Relaxed crystal structures

Hg3S2O7 (C2), relaxed in rev-vdW-DF2:
{"group": "C2", "cell": {"a": 12.772, "b": 6.436, "c": 5.077, "beta": 96.37}, "sites": [["Hg", "2b", 0, 0.396, 0.5], ["Hg", "4c", 0.1818, 0.4444, 0.3188], ["S", "4c", 0.1142, 0.9172, 0.0152], ["O", "2a", 0, 0.0474, 0], ["O", "4c", 0.1778, 0.0765, -0.1087], ["O", "4c", 0.1456, 0.8897, 0.2981], ["O", "4c", 0.0964, 0.728, 0.8609]]}

Hg3S2O7 (C2/c), relaxed in rev-vdW-DF2:
{"group": "C2/c", "cell": {"a": 12.769, "b": 6.528, "c": 10.067, "beta": 96.72}, "sites": [["Hg", "4b", 0, 0.5, 0.5], ["Hg", "8f", 0.1802, 0.5385, 0.4044], ["S", "8f", 0.114, 1.0118, 0.2592], ["O", "4e", 0, 0.1414, 0.25], ["O", "8f", 0.1792, 0.1697, 0.2003], ["O", "8f", 0.144, 0.9808, 0.402], ["O", "8f", 0.0964, 0.8278, 0.1786]]}

Hg3S2O7 (P2/c), no spin, relaxed in rev-vdW-DF2:
{"group": "P2/c", "cell": {"a": 5.028, "b": 6.608, "c": 12.501, "beta": 101.39}, "sites": [["Hg", "2f", 0.5, 0.1648, 0.25], ["Hg", "4g", 0.3263, 0.1844, 0.4338], ["S", "4g", 0.0342, 0.662, 0.3692], ["O", "2e", 0, 0.7825, 0.25], ["O", "4g", 0.9309, 0.8265, 0.4308], ["O", "4g", 0.3256, 0.6281, 0.4034], ["O", "4g", 0.8704, 0.4793, 0.3534]]}

Hg3S2O7 (C2/c), no spin, relaxed in rev-vdW-DF2:
{"group": "C2/c", "cell": {"a": 13.733, "b": 7.419, "c": 9.301, "beta": 121.02}, "sites": [["Hg", "4b", 0, 0.5, 0.5], ["Hg", "8f", 0.1705, 0.4342, 0.8003], ["S", "8f", 0.1213, 0.931, 0.8208], ["O", "4e", 0, 0.9554, 0.25], ["O", "8f", 0.2029, 0.081, 0.9117], ["O", "8f", 0.1242, 0.8746, 0.6728], ["O", "8f", 0.1231, 0.7888, 0.9294]]}

Hg3S2O7 (C2/c), relaxed in rev-vdW-DF2:
{"group": "C2/c", "cell": {"a": 13.738, "b": 7.418, "c": 9.307, "beta": 121.05}, "sites": [["Hg", "4b", 0, 0.5, 0.5], ["Hg", "8f", 0.1706, 0.4343, 0.8003], ["S", "8f", 0.1213, 0.931, 0.8208], ["O", "4e", 0, 0.9554, 0.25], ["O", "8f", 0.2029, 0.081, 0.9119], ["O", "8f", 0.1241, 0.8748, 0.6729], ["O", "8f", 0.1231, 0.7887, 0.9293]]}

Hg3S2O7 (P1), relaxed in rev-vdW-DF2:
{"group": "P1", "cell": {"a": 6.265, "b": 7.449, "c": 5.267, "alpha": 87.65, "beta": 85.08, "gamma": 62.9}, "sites": [["Hg", "1a", 0, 0.516, 0.461], ["Hg", "1a", 0.3484, 0.2888, 0.7393], ["Hg", "1a", 0.6517, 0.7441, 0.1774], ["S", "1a", 0.1764, 0.821, 0.9344], ["S", "1a", 0.7769, 0.1921, 0.1431], ["O", "1a", 0.0118, 0.9674, 0.1798], ["O", "1a", 0.3645, 0.8895, 0.8677], ["O", "1a", 0.5882, 0.1381, 0.0658], ["O", "1a", 0.2773, 0.6234, 0.0595], ["O", "1a", 0.7287, 0.2678, 0.4022], ["O", "1a", 0.0183, 0.8517, 0.7345], ["O", "1a", 0.8501, 0.3013, 0.9497]]}

Hg3S2O6 (P-1), relaxed in rev-vdW-DF2:
{"group": "P-1", "cell": {"a": 7.13, "b": 6.427, "c": 5.187, "alpha": 89.25, "beta": 83.67, "gamma": 54.5}, "sites": [["Hg", "1g", 0, 0.5, 0.5], ["Hg", "2i", 0.4005, 0.2453, 0.6813], ["S", "2i", 0.1899, 0.8536, 0.9623], ["O", "2i", 0.2811, 0.9823, 1.0876], ["O", "2i", 0.2424, 0.8218, 0.6785], ["O", "2i", 0.2363, 0.627, 0.0932]]}

Hg2S2O6 (P-1), relaxed in rev-vdW-DF2:
{"group": "P-1", "cell": {"a": 5.284, "b": 7.052, "c": 5.201, "alpha": 101.27, "beta": 96.63, "gamma": 58.49}, "sites": [["Hg", "2i", 0.225, 0.3513, 0.6113], ["S", "2i", 0.2148, 0.8395, -0.0159], ["O", "2i", 0.398, 0.9052, 0.1835], ["O", "2i", 0.305, 0.7939, 0.7135], ["O", "2i", 0.1612, 0.6747, 0.0625]]}

Hg5S4O14 (P-1), relaxed in rev-vdW-DF2:
{"group": "P-1", "cell": {"a": 8.6, "b": 7.815, "c": 7.597, "alpha": 109.33, "beta": 93.33, "gamma": 62.23}, "sites": [["Hg", "1a", 0, 0, 0], ["Hg", "2i", 0.2451, 0.8457, 1.2135], ["Hg", "2i", 0.4798, -0.3125, 0.451], ["S", "2i", 0.6868, 0.7321, 0.9281], ["S", "2i", 0.9992, 0.4155, 0.6056], ["O", "2i", 0.8812, 0.4587, 0.774], ["O", "2i", 0.5861, 0.6464, 0.9784], ["O", "2i", 0.787, 0.8017, 0.0647], ["O", "2i", 0.6241, 0.8302, 0.7872], ["O", "2i", 0.1468, 0.2086, 0.5472], ["O", "2i", 0.8356, 0.3981, 0.4247], ["O", "2i", 0.0883, 0.5887, 0.7262]]}

Hg2S2O7 (C2), relaxed in r2SCAN+D4:
{"group": "C2", "cell": {"a": 12.667, "b": 5.031, "c": 5.51, "beta": 114.77}, "sites": [["Hg", "4c", 0.3924, 0.03, 0.4508], ["S", "4c", 0.1249, -0.0244, 0.0588], ["O", "2a", 0, 0.1204, 0], ["O", "4c", 0.2007, 0.1163, 0.3062], ["O", "4c", 0.1466, 1.0431, 0.8301], ["O", "4c", 0.1152, 0.6965, 0.0998]]}

Hg3S2O7 (C2), relaxed in r2SCAN+D4:
{"group": "C2", "cell": {"a": 17.56, "b": 4.964, "c": 6.664, "beta": 131.84}, "sites": [["Hg", "2b", 0, 0.55, 0.5], ["Hg", "4c", 0.1596, 0.5692, 0.5539], ["S", "4c", 0.0983, 0.0034, 0.058], ["O", "2a", 0, 0.1402, 0], ["O", "4c", 0.1827, 0.1203, 0.3255], ["O", "4c", 0.0921, 0.1053, 0.8459], ["O", "4c", 0.0925, 0.7149, 0.0668]]}

Hg3S2O7 (P1), relaxed in r2SCAN+D4:
{"group": "P1", "cell": {"a": 7.289, "b": 5.11, "c": 6.501, "alpha": 89.64, "beta": 82.38, "gamma": 64.98}, "sites": [["Hg", "1a", 0, 0.55, 0.5], ["Hg", "1a", 0.335, 0.435, 0.2542], ["Hg", "1a", 0.6762, 0.7399, 0.7753], ["S", "1a", 0.2157, 0.8767, 0.8329], ["S", "1a", 0.8347, 0.116, 0.1263], ["O", "1a", -0.0193, 0.1206, -0.0874], ["O", "1a", 0.3441, 0.9333, 0.9676], ["O", "1a", 0.6528, 0.3786, 0.0939], ["O", "1a", 0.2439, -0.0454, 0.6224], ["O", "1a", 0.9332, 0.1386, 0.2982], ["O", "1a", 0.2146, 0.5972, 0.8612], ["O", "1a", 0.8025, 0.8567, 0.116]]}

Hg5S4O14 (C2), relaxed in rev-vdW-DF2:
{"group": "C2", "cell": {"a": 13.356, "b": 5.196, "c": 11.884, "beta": 108.84}, "sites": [["Hg", "2a", 0, 0.049, 0], ["Hg", "4c", 0.19, 0.0915, 0.1526], ["Hg", "4c", 0.9028, 0.1131, 0.4369], ["S", "4c", 0.4299, 0.0071, 0.1889], ["S", "4c", 0.6469, 0.0429, 0.3593], ["O", "4c", 0.5536, 0.1287, 0.2356], ["O", "4c", 0.3737, 0.1443, 0.2611], ["O", "4c", 0.3975, 0.0855, 0.065], ["O", "4c", 0.439, 0.7315, 0.2124], ["O", "4c", 0.7348, 0.1902, 0.3353], ["O", "4c", 0.6167, 0.1376, 0.4585], ["O", "4c", 0.6616, 0.7651, 0.3572]]}

Hg5S4O14 (C2), relaxed in rev-vdW-DF2:
{"group": "C2", "cell": {"a": 12.637, "b": 5.212, "c": 11.215, "beta": 98.07}, "sites": [["Hg", "2a", 0, 0.048, 0], ["Hg", "4c", 0.2056, 0.0685, 0.0808], ["Hg", "4c", 0.8971, 0.0498, 0.4825], ["S", "4c", 0.4411, -0.0097, 0.2526], ["S", "4c", 0.6794, 0.0182, 0.2998], ["O", "4c", 0.5606, 0.1487, 0.2702], ["O", "4c", 0.3896, 0.1267, 0.1429], ["O", "4c", 0.397, 0.053, 0.362], ["O", "4c", 0.4621, 0.7216, 0.2331], ["O", "4c", 0.7223, 0.1502, 0.4152], ["O", "4c", 0.7324, 0.0949, 0.198], ["O", "4c", 0.6699, 0.7418, 0.315]]}

Hg5S4O14 (P-1), relaxed in rev-vdW-DF2:
{"group": "P-1", "cell": {"a": 6.869, "b": 5.444, "c": 11.623, "alpha": 86.09, "beta": 108.78, "gamma": 74.8}, "sites": [["Hg", "1a", 0, 0, 0], ["Hg", "2i", 0.3969, 0.8313, 0.1523], ["Hg", "2i", 0.8152, 0.1688, 0.4538], ["S", "2i", 0.8571, 0.4679, 0.1792], ["S", "2i", 0.2941, 0.3131, 0.3616], ["O", "2i", 0.1179, 0.4637, 0.2247], ["O", "2i", 0.7657, 0.6417, 0.255], ["O", "2i", 0.7853, 0.578, 0.0499], ["O", "2i", 0.8594, 0.2021, 0.2078], ["O", "2i", 0.4735, 0.4168, 0.3571], ["O", "2i", 0.2006, 0.4036, 0.4525], ["O", "2i", 0.3433, 0.036, 0.3608]]}
